Relaxed structures from a DFT study of an O vacancy holding one H in amorphous InGaZnO4 of low density (4.75 g/cm³)

They can include metastable forms and reference structures, such as a clean host or a free molecule. Learned potentials proposed many of the starting structures, and made any amorphous part.

A periodic cell (Ga24HIn24O95Zn24, charge +1), relaxed in r2SCAN:
168
Lattice="13.9184 0 0 0 13.9184 0 0 0 13.9184" pbc="T T T"
O 4.13 0.536 0.052
O 6.326 2.183 0.076
O 1.472 6.22 0.275
In 0.131 4.404 0.412
Ga 10.376 10.468 0.403
O 11.888 11.541 0.387
O 0.618 0.262 0.617
O 13.419 8.746 0.632
O 5.87 11.782 0.579
O 11.45 0.571 0.847
H 9.345 12.682 0.78
O 8.984 2.577 0.891
In 0.907 10.342 0.881
In 6.01 0.143 0.985
O 6.65 5.124 1.133
O 12.839 2.857 1.313
O 10.457 7.145 1.295
In 7.034 10.343 1.38
Ga 13.144 1.059 1.524
Zn 7.298 3.322 1.524
O 4.625 7.727 1.71
In 10.791 2.855 1.78
In 0.509 7.292 1.836
O 2.437 12.088 1.804
O 7.442 8.423 1.866
Zn 9.751 13.899 1.862
O 13.371 5.548 1.967
O 1.931 9 2.216
O 10.363 9.995 2.189
O 7.705 0.319 2.318
Zn 12.047 11.382 2.319
Zn 11.62 5.964 2.378
In 6.371 6.667 2.478
O 13.878 11.031 2.667
In 9.321 8.018 2.791
Ga 3.622 8.66 2.892
O 5.25 13.208 2.939
O 7.833 11.427 3.006
Ga 3.849 12.055 2.974
O 10.667 4.417 3.091
O 10.691 12.503 3.085
O 13.365 0.455 3.228
O 10.312 1.326 3.34
O 4.573 10.321 3.313
O 7.332 3.217 3.437
In 0.763 12.803 3.532
Ga 6.996 12.972 3.533
O 8.23 6.274 3.592
Ga 9.547 11.055 3.698
O 13.783 7.897 3.768
Zn 0.676 9.58 3.814
O 10.883 6.937 4.048
In 8.409 1.644 4.139
O 5.473 5.67 4.08
Ga 9.763 5.448 4.274
O 9.115 9.317 4.383
O 2.679 12.562 4.411
In 11.677 13.778 4.475
O 3.514 7.98 4.58
Zn 12.181 8.082 4.76
In 7.044 4.57 4.969
Ga 5.307 9.96 5.029
O 7.545 13.849 5.017
O 13.291 12.504 5.093
O 6.323 8.421 5.269
O 10.017 11.565 5.43
O 1.292 10.2 5.522
O 6.83 10.908 5.625
Ga 7.906 9.295 5.739
O 9.091 4.732 5.785
In 5.041 6.767 5.775
Ga 2.61 11.519 5.903
O 12.119 9.501 5.974
O 7.6 2.443 6.089
O 10.703 0.451 6.186
O 3.986 10.338 6.207
Zn 13.397 10.991 6.243
In 2.558 8.632 6.348
Ga 10.597 10.249 6.608
O 6.393 5.485 6.753
Zn 9.637 12.879 6.815
In 6.8 0.675 6.877
O 5.295 13.009 6.971
O 9.073 9.307 7.149
O 3.824 7.317 7.311
Ga 6.655 11.78 7.25
In 8.842 3.503 7.399
O 2.261 12.113 7.584
O 7.968 13.012 7.684
Zn 11.263 1.051 7.863
O 13.598 11.143 8.127
O 10.59 11.456 8.098
Zn 3.803 13.094 8.066
O 1.948 9.073 8.281
O 10.201 2.471 8.434
O 6.908 10.507 8.548
Zn 6.493 5.467 8.642
O 6.052 1.309 8.68
Ga 1.372 10.768 8.651
Zn 8.889 10.457 8.774
Zn 3.611 8.256 9.041
Zn 12.285 12.175 9.055
O 12.305 0.237 9.182
O 7.76 3.819 9.15
O 5.139 4.253 9.411
Ga 6.252 2.84 9.658
O 3.604 13.889 9.751
O 4.261 9.876 9.983
Zn 5.63 0.068 10.115
O 7.206 6.607 10.107
Ga 5.937 10.542 10.099
O 0.628 2.163 10.185
Zn 2.406 1.365 10.315
Zn 9.831 2.908 10.278
O 4.403 7.036 10.31
Ga 12.824 1.477 10.433
O 1.709 11.077 10.435
O 9.484 10.03 10.526
O 9.962 4.945 10.573
O 11.78 2.909 10.837
O 6.066 12.249 10.762
In 3.966 5.032 10.873
O 12.488 11.458 10.926
Zn 2.718 12.629 10.946
O 2 5.67 10.953
Ga 8.418 5.689 11.133
Ga 5.935 7.57 11.097
O 3.147 2.941 11.167
O 5.906 1.792 11.252
O 6.655 9.274 11.322
In 1.144 3.814 11.35
Ga 10.843 10.899 11.357
Zn 3.196 10.028 11.612
Zn 0.202 10.659 11.615
In 11.708 4.835 11.69
O 8.9 2.056 11.787
O 13.905 8.672 11.785
O 2.045 0.258 12.045
O 13.045 0.612 12.085
In 8.594 9.034 12.098
O 10.183 12.463 12.102
O 7.565 4.54 12.31
O 13.643 5.015 12.309
In 1.327 7.11 12.3
O 3.7 11.781 12.439
Ga 7.32 1.542 12.483
O 11.672 6.882 12.533
O 8.814 7.036 12.483
Zn 5.597 12.171 12.633
In 4.371 2.33 12.841
O 4.622 4.426 12.809
O 2.825 8.558 12.783
O 10.929 9.524 12.773
Ga 0.687 1.146 12.919
O 5.737 7.011 12.865
Ga 12.502 8.432 12.951
O 7.102 13.681 13.003
Zn 9.104 3.485 13.114
In 11.827 13.248 13.116
O 0.986 11.52 13.204
Zn 8.632 12.594 13.215
O 1.181 2.877 13.284
Ga 6.188 5.249 13.315
O 10.589 4.633 13.537
Ga 10.209 6.457 13.583
O 8.565 10.453 13.705
Zn 4.176 7.726 13.786
In 2.538 12.986 13.818

A periodic cell (Ga24HIn24O95Zn24, charge +1), relaxed in HSE06:
168
Lattice="13.9184 0 0 0 13.9184 0 0 0 13.9184" pbc="T T T"
O 4.146 0.542 0.019
O 6.344 2.178 0.054
O 1.437 6.231 0.265
In 0.095 4.412 0.412
Ga 10.398 10.474 0.408
O 11.874 11.587 0.41
O 5.935 11.774 0.545
O 13.448 8.795 0.636
O 0.606 0.273 0.655
H 9.354 12.676 0.775
In 6.014 0.135 0.945
O 11.446 0.597 0.909
O 9.001 2.641 0.933
In 0.94 10.389 0.91
O 6.618 5.133 1.127
O 10.448 7.125 1.315
O 12.822 2.873 1.373
In 7.08 10.347 1.369
Zn 7.284 3.34 1.531
Ga 13.154 1.083 1.569
O 4.63 7.734 1.719
O 2.491 12.011 1.717
In 0.492 7.309 1.815
In 10.785 2.837 1.861
O 13.356 5.573 1.947
O 7.441 8.428 1.865
Zn 9.74 13.883 1.897
O 1.929 8.997 2.215
O 10.358 10.005 2.193
O 7.68 0.317 2.293
Zn 12.043 11.387 2.331
Zn 11.61 5.946 2.414
In 6.369 6.669 2.469
O 13.89 11.073 2.688
In 9.313 8.008 2.789
Ga 3.613 8.649 2.899
Ga 3.832 12.028 2.941
O 5.223 13.186 2.887
O 7.827 11.438 3.002
O 10.685 12.501 3.124
O 10.676 4.403 3.158
O 13.345 0.475 3.279
O 4.554 10.31 3.333
O 10.26 1.32 3.39
O 7.277 3.216 3.451
Ga 6.959 12.973 3.498
O 8.226 6.269 3.573
In 0.702 12.82 3.627
Ga 9.529 11.046 3.708
O 13.775 7.895 3.751
Zn 0.677 9.572 3.796
In 8.343 1.641 4.128
O 5.473 5.689 4.071
O 10.862 6.937 4.072
Ga 9.744 5.456 4.296
O 9.075 9.306 4.365
O 2.64 12.536 4.372
In 11.645 13.79 4.502
O 3.479 7.958 4.577
Zn 12.198 8.041 4.782
In 7.016 4.578 4.969
Ga 5.303 9.952 5.037
O 7.454 13.868 4.981
O 13.238 12.506 5.138
O 6.3 8.411 5.298
O 9.978 11.527 5.446
O 1.278 10.19 5.512
O 6.822 10.885 5.639
Ga 7.893 9.274 5.743
O 9.041 4.759 5.799
In 5.013 6.756 5.767
Ga 2.599 11.5 5.88
O 12.105 9.474 5.984
O 7.616 2.419 6.089
O 10.735 0.419 6.235
O 3.964 10.322 6.189
In 2.544 8.622 6.339
Zn 13.381 10.959 6.254
Ga 10.581 10.214 6.607
O 6.342 5.465 6.74
In 6.782 0.67 6.861
Zn 9.673 12.847 6.857
O 5.296 12.997 6.986
O 9.07 9.256 7.143
Ga 6.672 11.786 7.246
O 3.787 7.293 7.287
In 8.845 3.493 7.379
O 2.256 12.113 7.55
O 7.967 13.036 7.648
Zn 11.304 1.106 7.876
Zn 3.773 13.124 8.038
O 13.613 11.153 8.124
O 10.59 11.418 8.094
O 1.949 9.074 8.262
O 10.239 2.533 8.413
O 6.937 10.519 8.543
O 6.022 1.302 8.65
Zn 6.49 5.448 8.635
Ga 1.38 10.766 8.636
Zn 8.911 10.396 8.784
Zn 3.615 8.23 9.022
O 7.747 3.792 9.11
Zn 12.3 12.179 9.056
O 12.315 0.252 9.201
O 5.126 4.235 9.403
Ga 6.241 2.827 9.623
O 3.583 13.897 9.737
O 4.289 9.84 9.969
Zn 5.613 0.066 10.097
O 7.22 6.596 10.1
Ga 5.949 10.532 10.078
O 0.62 2.174 10.212
Zn 2.396 1.374 10.334
Zn 9.843 2.939 10.267
O 4.424 7.005 10.288
O 1.728 11.072 10.414
Ga 12.821 1.484 10.464
O 9.978 4.981 10.547
O 9.507 10.04 10.551
O 6.062 12.24 10.734
O 11.777 2.918 10.841
In 3.965 5.017 10.86
O 12.503 11.419 10.892
Zn 2.708 12.636 10.937
O 2.008 5.651 10.983
Ga 8.448 5.721 11.14
Ga 5.945 7.562 11.074
O 5.922 1.792 11.228
O 3.143 2.934 11.206
O 6.674 9.263 11.296
In 1.145 3.808 11.385
Ga 10.872 10.902 11.379
Zn 3.215 10.03 11.592
Zn 0.223 10.662 11.608
In 11.71 4.855 11.669
O 8.912 2.082 11.792
O 0.031 8.664 11.793
O 2.013 0.246 12.058
O 13.022 0.626 12.126
In 8.595 9.049 12.091
O 10.214 12.473 12.113
O 7.608 4.578 12.325
O 13.627 4.983 12.31
In 1.369 7.119 12.302
O 3.715 11.788 12.412
Ga 7.332 1.548 12.457
O 11.713 6.905 12.546
O 8.86 7.072 12.47
Zn 5.611 12.16 12.607
O 2.882 8.534 12.745
In 4.41 2.341 12.833
O 4.66 4.426 12.775
O 5.767 7.02 12.847
O 10.977 9.546 12.79
Ga 0.676 1.139 12.953
Ga 12.545 8.452 12.953
O 7.117 13.691 12.975
Zn 9.132 3.495 13.133
O 1.011 11.509 13.201
Zn 8.636 12.593 13.195
In 11.789 13.302 13.172
O 1.141 2.876 13.31
Ga 6.209 5.263 13.299
O 10.604 4.669 13.497
Ga 10.246 6.484 13.579
O 8.594 10.448 13.696
Zn 4.222 7.741 13.787
In 2.563 12.977 13.791

A periodic cell (Ga24HIn24O95Zn24, charge -1), relaxed in r2SCAN:
168
Lattice="13.9184 0 0 0 13.9184 0 0 0 13.9184" pbc="T T T"
O 6.158 2.33 0.088
O 1.437 6.216 0.204
In 0.117 4.347 0.35
O 10.41 0.728 0.405
Ga 10.273 10.674 0.485
O 12.139 11.361 0.541
O 13.271 8.64 0.625
O 5.912 11.839 0.556
O 1.151 0.525 0.712
In 0.396 10.44 0.812
H 9.562 12.142 0.817
In 6.07 0.165 0.931
O 8.818 2.903 0.986
O 12.805 2.68 1.113
O 6.46 5.188 1.095
O 10.356 7.044 1.258
In 7.037 10.338 1.344
Ga 13.391 0.927 1.466
Zn 7.101 3.431 1.588
In 10.733 2.64 1.665
O 4.552 7.768 1.658
In 0.492 7.268 1.783
O 13.359 5.494 1.903
O 2.42 12.188 1.913
Zn 9.628 13.645 1.878
O 7.338 8.446 2.076
O 1.852 9.022 2.118
Zn 11.567 5.835 2.238
O 7.736 0.253 2.282
O 10.374 9.951 2.281
In 6.276 6.701 2.474
Zn 11.986 11.26 2.505
In 9.287 7.968 2.777
Ga 3.536 8.722 2.821
O 13.857 11.015 2.775
O 5.267 13.236 2.933
O 10.704 4.269 3.017
O 7.816 11.39 3.014
Ga 3.853 12.107 3.03
O 10.672 12.492 3.159
O 13.504 0.553 3.266
O 10.309 1.276 3.331
O 4.541 10.343 3.315
O 7.14 3.132 3.478
O 8.211 6.128 3.549
In 0.827 12.813 3.526
Ga 6.988 12.941 3.526
O 13.803 7.85 3.747
Ga 9.502 10.965 3.724
Zn 0.746 9.523 3.766
O 10.878 6.855 3.959
In 8.401 1.649 4.082
O 5.421 5.661 4.056
Ga 9.799 5.33 4.177
O 9.095 9.206 4.434
In 11.742 13.86 4.419
O 3.497 8.021 4.525
O 2.727 12.61 4.497
Zn 12.156 8.043 4.656
In 7.07 4.616 4.914
Ga 5.287 9.919 5.011
O 7.563 13.842 4.98
O 13.293 12.522 5.06
O 6.292 8.385 5.322
O 9.909 11.477 5.447
O 1.298 10.191 5.493
O 6.822 10.861 5.615
O 9.137 4.681 5.742
In 4.988 6.746 5.749
Ga 7.887 9.244 5.787
O 12.091 9.47 5.888
Ga 2.621 11.496 5.917
O 7.646 2.41 6.072
O 10.794 0.428 6.192
O 3.989 10.303 6.221
Zn 13.377 10.973 6.162
In 2.53 8.623 6.321
Ga 10.575 10.182 6.589
O 6.403 5.504 6.698
In 6.841 0.659 6.85
Zn 9.692 12.872 6.763
O 5.335 12.996 6.937
O 9.06 9.266 7.206
Ga 6.695 11.77 7.219
O 3.75 7.268 7.276
In 8.846 3.484 7.384
O 2.285 12.115 7.587
O 8.015 13.002 7.645
Zn 11.278 1.004 7.906
O 13.627 11.139 8.039
O 10.616 11.433 8.038
Zn 3.846 13.076 8.032
O 1.95 9.089 8.271
O 10.127 2.375 8.454
O 6.942 10.534 8.544
O 6.048 1.303 8.636
Zn 6.474 5.487 8.584
Ga 1.377 10.791 8.643
Zn 8.933 10.523 8.797
Zn 3.608 8.293 9.01
Zn 12.292 12.114 9.008
O 7.711 3.819 9.106
O 12.293 0.184 9.238
O 5.074 4.283 9.282
Ga 6.169 2.868 9.564
O 3.609 13.908 9.688
O 4.285 9.918 9.936
O 7.2 6.592 10.042
Zn 5.608 0.104 10.107
O 0.579 2.171 10.092
Ga 5.966 10.572 10.091
Zn 2.355 1.368 10.205
O 4.443 7.041 10.201
Zn 9.817 2.837 10.299
O 1.735 11.134 10.419
Ga 12.834 1.393 10.524
O 9.917 4.877 10.507
O 9.428 10.348 10.621
O 6.089 12.294 10.749
In 3.913 5.066 10.766
O 12.499 11.273 10.758
O 11.731 2.817 10.873
O 1.94 5.717 10.863
O 3.102 2.984 10.994
Ga 5.95 7.581 11.043
Zn 2.783 12.67 10.966
Ga 8.386 5.66 11.075
O 5.796 1.876 11.188
In 1.112 3.835 11.242
O 6.691 9.268 11.257
Ga 10.869 11.119 11.474
In 11.669 4.806 11.627
Zn 3.226 10.069 11.587
Zn 0.215 10.736 11.59
O 13.895 8.737 11.829
O 8.845 1.991 11.859
O 2.203 0.353 12.004
In 8.653 9.082 12.063
O 13.207 0.616 12.173
O 7.495 4.509 12.255
O 13.592 4.963 12.251
In 1.297 7.146 12.257
O 10.526 12.715 12.301
O 11.613 6.935 12.419
O 8.794 7.031 12.364
O 3.773 11.79 12.431
Ga 7.11 1.765 12.495
O 2.885 8.497 12.605
Zn 5.734 12.217 12.623
O 4.528 4.43 12.703
Zn 9.238 0.135 12.833
In 4.145 2.332 12.793
O 5.713 6.998 12.793
O 10.906 9.679 12.796
Ga 0.854 1.199 12.937
Ga 12.402 8.5 12.888
O 7.265 13.888 13.012
O 1.355 2.969 13.207
Zn 9.03 3.551 13.156
O 1.026 11.561 13.205
Ga 6.09 5.226 13.253
O 10.566 4.661 13.431
Ga 10.174 6.482 13.492
In 12.051 13.391 13.638
Zn 4.156 7.731 13.734
O 4.214 0.496 13.888
O 8.539 10.04 13.863
In 2.622 12.953 13.868

A periodic cell (Ga24HIn24O95Zn24, charge -1), relaxed in HSE06:
168
Lattice="13.9184 0 0 0 13.9184 0 0 0 13.9184" pbc="T T T"
O 6.191 2.323 0.069
O 1.413 6.219 0.196
In 0.068 4.351 0.342
O 10.366 0.736 0.431
Ga 10.298 10.662 0.496
O 5.958 11.825 0.538
O 13.282 8.643 0.606
O 12.135 11.364 0.569
O 1.169 0.56 0.723
In 0.333 10.465 0.803
H 9.564 12.124 0.824
In 6.076 0.149 0.895
O 8.851 2.981 1.019
O 6.445 5.195 1.095
O 12.785 2.689 1.164
O 10.342 7.025 1.266
In 7.088 10.344 1.335
Ga 13.393 0.928 1.479
Zn 7.109 3.446 1.599
In 10.73 2.628 1.72
O 4.559 7.784 1.664
In 0.489 7.274 1.768
O 13.345 5.514 1.879
O 2.413 12.222 1.912
Zn 9.616 13.644 1.904
O 7.346 8.446 2.058
O 1.853 9.003 2.123
O 7.71 0.258 2.265
Zn 11.557 5.824 2.266
O 10.369 9.953 2.3
In 6.274 6.713 2.456
Zn 11.978 11.278 2.531
In 9.284 7.959 2.779
Ga 3.528 8.712 2.83
O 13.861 11.02 2.771
O 5.247 13.222 2.891
O 7.809 11.401 3.014
Ga 3.833 12.105 3.03
O 10.716 4.261 3.069
O 10.661 12.499 3.193
O 13.517 0.561 3.288
O 4.508 10.343 3.342
O 10.279 1.279 3.37
O 7.129 3.143 3.498
O 8.21 6.124 3.544
In 0.821 12.815 3.526
Ga 6.96 12.948 3.496
O 13.798 7.84 3.73
Zn 0.746 9.513 3.747
Ga 9.485 10.955 3.734
O 5.423 5.693 4.039
O 10.863 6.857 3.977
In 8.366 1.646 4.09
Ga 9.793 5.335 4.196
O 9.051 9.196 4.42
In 11.755 13.866 4.423
O 3.474 8.006 4.529
O 2.707 12.597 4.496
Zn 12.176 8.01 4.679
In 7.059 4.652 4.897
Ga 5.274 9.916 5.024
O 13.286 12.5 5.038
O 7.493 13.856 4.953
O 6.268 8.383 5.348
O 1.291 10.168 5.486
O 9.889 11.436 5.458
O 6.809 10.844 5.632
In 4.964 6.742 5.739
O 9.104 4.711 5.758
Ga 7.873 9.232 5.794
O 12.083 9.446 5.905
Ga 2.601 11.476 5.909
O 7.689 2.371 6.079
O 10.854 0.384 6.212
O 3.966 10.291 6.219
Zn 13.37 10.957 6.161
In 2.521 8.614 6.321
Ga 10.565 10.149 6.596
O 6.358 5.486 6.68
In 6.836 0.651 6.843
Zn 9.729 12.844 6.775
O 5.341 12.992 6.966
O 9.053 9.232 7.206
Ga 6.71 11.776 7.219
O 3.721 7.247 7.258
In 8.849 3.484 7.368
O 2.28 12.107 7.572
O 8.027 13.014 7.609
Zn 11.322 1.06 7.894
O 13.636 11.151 8.033
O 10.619 11.403 8.038
Zn 3.817 13.101 8.015
O 1.949 9.084 8.261
O 10.163 2.426 8.427
O 6.035 1.293 8.618
Zn 6.46 5.468 8.575
O 6.963 10.553 8.55
Ga 1.379 10.783 8.634
Zn 8.95 10.49 8.81
Zn 3.606 8.264 9.004
Zn 12.305 12.127 9.008
O 7.696 3.802 9.064
O 12.313 0.209 9.233
O 5.059 4.26 9.284
Ga 6.166 2.855 9.538
O 3.594 13.908 9.69
O 4.305 9.876 9.948
O 7.204 6.578 10.034
Zn 5.594 0.098 10.097
O 0.588 2.199 10.097
Ga 5.972 10.558 10.082
Zn 2.355 1.376 10.239
O 4.458 7.009 10.191
Zn 9.842 2.863 10.281
O 1.745 11.121 10.406
Ga 12.844 1.414 10.526
O 9.925 4.906 10.479
O 9.45 10.35 10.639
O 6.06 12.278 10.741
O 11.749 2.852 10.843
In 3.918 5.049 10.77
O 12.502 11.271 10.752
O 1.955 5.701 10.887
Ga 5.957 7.573 11.027
Zn 2.767 12.669 10.973
O 3.105 2.974 11.06
Ga 8.407 5.685 11.076
O 5.823 1.876 11.173
O 6.712 9.255 11.236
In 1.109 3.84 11.266
Ga 10.888 11.126 11.493
In 11.671 4.833 11.595
Zn 3.229 10.069 11.587
Zn 0.223 10.732 11.578
O 0 8.722 11.82
O 8.864 2.007 11.856
O 2.148 0.326 12.008
In 8.659 9.091 12.057
O 13.176 0.652 12.182
O 13.578 4.971 12.241
O 7.533 4.539 12.264
In 1.32 7.145 12.261
O 10.551 12.714 12.329
O 11.615 6.953 12.404
O 8.82 7.057 12.352
O 3.75 11.793 12.448
Ga 7.136 1.758 12.473
O 2.91 8.477 12.589
Zn 5.706 12.193 12.614
O 4.572 4.434 12.69
Zn 9.247 0.126 12.837
In 4.218 2.347 12.796
O 5.733 7.007 12.783
O 10.939 9.691 12.802
Ga 0.827 1.204 12.95
Ga 12.422 8.5 12.867
O 7.274 13.89 12.993
O 1.28 2.98 13.213
Zn 9.06 3.552 13.166
Ga 6.121 5.243 13.246
O 1.027 11.544 13.211
O 10.581 4.688 13.388
Ga 10.191 6.497 13.488
Zn 4.182 7.739 13.735
In 12.036 13.428 13.688
O 4.228 0.504 13.854
O 8.572 10.025 13.859
In 2.598 12.976 13.869

A periodic cell (Ga24HIn24O95Zn24, charge +1), relaxed in r2SCAN:
168
Lattice="13.9184 0 0 0 13.9184 0 0 0 13.9184" pbc="T T T"
O 3.992 0.586 0.009
O 6.24 2.185 0.065
O 1.512 6.171 0.245
Ga 10.395 10.62 0.317
In 0.131 4.394 0.375
O 0.793 0.367 0.591
O 13.427 8.575 0.594
O 12.223 11.151 0.555
O 5.729 11.767 0.592
O 11.872 0.148 0.787
In 5.788 0.104 0.909
O 8.95 2.579 0.888
In 0.541 10.383 0.869
O 6.597 5.094 1.138
O 12.779 2.814 1.206
O 10.414 7.136 1.29
In 7.02 10.389 1.373
Ga 13.27 1.066 1.521
Zn 7.247 3.283 1.55
H 8.168 0.33 1.736
In 10.754 2.958 1.746
O 4.56 7.675 1.686
Zn 10.211 13.702 1.688
In 0.594 7.238 1.835
O 2.349 12.116 1.814
O 13.377 5.528 1.938
O 7.357 8.457 1.929
O 1.895 9.02 2.15
O 10.267 10.07 2.155
O 7.377 0.524 2.304
Zn 11.645 6.027 2.363
In 6.339 6.669 2.458
Zn 12.002 11.15 2.498
In 9.284 8.072 2.753
Ga 3.582 8.661 2.845
O 13.872 10.98 2.812
O 5.153 13.213 2.93
O 7.804 11.579 2.95
Ga 3.784 12.016 2.952
O 10.729 4.455 3.126
O 10.378 1.286 3.211
O 10.787 12.472 3.161
O 13.489 0.54 3.263
O 4.541 10.306 3.294
O 7.492 3.236 3.464
O 8.231 6.286 3.587
In 0.774 12.799 3.551
Ga 6.877 13.03 3.559
Ga 9.474 11.113 3.686
O 13.835 7.84 3.776
Zn 0.779 9.51 3.823
O 10.882 7.014 4.014
O 5.479 5.657 4.072
In 8.588 1.693 4.237
Ga 9.791 5.51 4.266
O 9.043 9.364 4.347
O 2.678 12.524 4.43
In 11.765 13.848 4.46
O 3.501 7.996 4.554
Zn 12.225 8.111 4.729
In 7.107 4.624 4.943
O 7.544 0.007 4.966
Ga 5.267 9.935 5.014
O 13.324 12.573 5.157
O 6.3 8.418 5.3
O 9.902 11.576 5.438
O 1.27 10.175 5.557
O 6.787 10.923 5.584
Ga 7.877 9.314 5.736
O 9.146 4.787 5.795
In 5.032 6.747 5.765
O 12.09 9.56 5.909
Ga 2.598 11.487 5.916
O 10.675 0.53 6.121
O 7.712 2.45 6.12
O 3.974 10.311 6.223
In 2.542 8.601 6.345
Zn 13.39 11.013 6.254
Ga 10.561 10.269 6.573
O 6.416 5.486 6.739
Zn 9.653 12.924 6.789
In 6.821 0.715 6.873
O 5.303 13.047 6.926
O 9.054 9.318 7.143
Ga 6.652 11.806 7.209
O 3.797 7.274 7.295
In 8.875 3.588 7.431
O 2.254 12.099 7.591
O 7.972 13.035 7.644
Zn 11.238 1.077 7.839
Zn 3.806 13.099 8.016
O 10.588 11.475 8.073
O 13.579 11.119 8.159
O 1.934 9.051 8.283
O 10.221 2.511 8.447
O 6.907 10.553 8.527
Zn 6.481 5.474 8.633
Ga 1.373 10.752 8.644
O 6.058 1.315 8.677
Zn 8.888 10.486 8.768
Zn 3.6 8.241 9.025
Zn 12.264 12.178 9.052
O 12.24 0.229 9.176
O 7.753 3.833 9.163
O 5.134 4.253 9.391
Ga 6.248 2.844 9.663
O 3.579 13.884 9.7
O 4.249 9.884 9.936
Zn 5.586 0.077 10.105
O 0.583 2.162 10.145
O 7.2 6.614 10.091
Ga 5.927 10.546 10.071
Zn 2.372 1.363 10.258
Zn 9.805 2.874 10.301
O 4.412 7.036 10.281
O 1.697 11.06 10.436
Ga 12.795 1.431 10.461
O 9.935 4.913 10.601
O 9.405 10.161 10.572
In 3.936 5.044 10.827
O 5.979 12.249 10.765
O 11.744 2.851 10.901
O 1.966 5.69 10.883
Zn 2.736 12.622 10.925
O 12.45 11.524 11.01
O 3.112 2.958 11.09
Ga 8.396 5.694 11.13
Ga 5.933 7.566 11.095
O 5.858 1.782 11.245
In 1.109 3.836 11.268
O 6.628 9.282 11.306
Ga 10.808 10.888 11.436
Zn 0.195 10.56 11.536
Zn 3.211 9.996 11.576
In 11.673 4.785 11.726
O 8.823 2.041 11.781
O 13.836 8.639 11.768
O 2.062 0.259 11.978
O 13.126 0.543 12.066
In 8.55 9.078 12.156
O 7.524 4.551 12.303
O 13.628 5.028 12.278
In 1.284 7.082 12.282
Ga 7.253 1.51 12.5
O 11.617 6.819 12.525
O 8.777 7.05 12.47
O 3.625 11.747 12.463
Zn 5.6 12.097 12.63
O 2.804 8.51 12.698
In 4.3 2.364 12.797
O 4.571 4.45 12.773
O 10.897 9.462 12.766
O 10.391 12.142 12.763
Ga 0.739 1.198 12.857
O 5.717 7.011 12.861
Ga 12.437 8.367 12.948
Zn 9.031 3.474 13.102
In 12.493 12.793 13.147
O 7.127 13.656 13.073
O 1.214 2.926 13.221
O 0.682 11.662 13.187
Ga 6.144 5.242 13.313
O 10.532 4.607 13.577
Ga 10.147 6.442 13.582
Zn 8.868 13.039 13.706
Zn 4.117 7.691 13.762
O 8.528 10.39 13.795
In 2.468 12.98 13.809
